Relaxed crystal structures

Li3(TeO3)(OH) (P21/m), relaxed in r2SCAN+rVV10:
{"group": "P2_1/m", "cell": {"a": 5.388, "b": 6.298, "c": 6.549, "beta": 113.53}, "sites": [["Li", "2e", 0.2195, 0.25, 0.1507], ["Li", "4f", 0.2468, 0.5165, 0.8433], ["H", "2e", 0.0411, 0.25, 0.4579], ["Te", "2e", 0.6728, 0.25, 0.6744], ["O", "2e", 0.0506, 0.25, 0.8143], ["O", "2e", 0.9806, 0.25, 0.2984], ["O", "4f", 0.4031, 0.5256, 0.1734]]}

Li2(OH)2·H2O (Ama2), relaxed in r2SCAN+rVV10:
{"group": "Ama2", "cell": {"a": 5.276, "b": 3.979, "c": 12.213}, "sites": [["Li", "4a", 0, 0, 0.671], ["Li", "4a", 0, 0, 0.3494], ["O", "4b", 0.25, 0.2693, 0.2741], ["O", "4b", 0.25, 0.767, 0.0944], ["O", "4b", 0.25, 0.7756, 0.4486], ["H", "4b", 0.25, 0.4553, 0.325], ["H", "4b", 0.25, 0.9538, 0.1449], ["H", "4b", 0.25, 0.9632, 0.5021], ["H", "4b", 0.25, 0.5692, 0.4969]]}

LiOH (P63mc), relaxed in r2SCAN+rVV10:
{"group": "P6_3mc", "cell": {"a": 3.269, "c": 5.691}, "sites": [["Li", "2b", "1/3", "2/3", 0], ["O", "2a", 0, 0, 0.0514], ["H", "2a", 0, 0, 0.2218]]}

LiOH (P4mm), relaxed in r2SCAN+rVV10:
{"group": "P4mm", "cell": {"a": 3.879, "c": 2.996}, "sites": [["Li", "2c", 0.5, 0, 0], ["O", "1a", 0, 0, 0.2218], ["H", "1a", 0, 0, 0.5433], ["O", "1b", 0.5, 0.5, 0.8877], ["H", "1b", 0.5, 0.5, 0.2136]]}
